Relaxed point defects in NbReMo4Si2 (P-4m2)

Each is one defect in a periodic cell, named by the atoms that it adds and removes. Nearby atoms may have rearranged, and its site needn't be the most stable one. Unless it was free, the lattice is the bulk crystal's, which may come from another functional.

One interstitial H atom (HMo16Nb4Re4Si8), relaxed in r2SCAN with the lattice free:
33
Lattice="-4.905 -4.905 -4.9409 -9.81 -9.81 0 0 9.81 9.8817" pbc="T T T"
Mo -8.587 -7.361 -3.701
Si -9.818 -7.361 -1.286
Mo -7.36 -6.133 -1.251
Si -4.923 -2.456 -1.258
Mo -7.36 -3.685 -1.237
Mo -2.455 -1.194 -1.175
Nb -9.813 -9.813 -0.006
Mo -11.047 -7.361 1.221
Mo -8.622 -7.361 1.164
Si -7.36 -4.893 1.247
Mo -6.131 -2.456 1.225
Si -2.455 0.002 1.274
Re -9.807 -4.914 2.465
Re -4.913 0.002 2.465
Mo -7.36 -3.674 3.709
Si -9.806 -2.456 3.655
Mo -7.36 -1.238 3.709
Si -4.891 2.449 3.682
Mo -2.455 3.677 3.704
Mo -7.36 1.186 3.766
Nb -9.811 -4.908 4.935
Nb -4.908 -0.004 4.935
Mo -11.002 -2.456 6.104
Mo -8.578 -2.456 6.161
Si -7.36 -0.01 6.215
Mo -6.132 2.449 6.181
Mo -3.683 2.449 6.166
Si -2.455 4.885 6.188
H -12.265 -2.456 7.406
Re -9.818 -0.009 7.406
Re -4.902 4.907 7.406
Mo -7.36 1.221 8.631
Nb -4.906 4.901 9.876
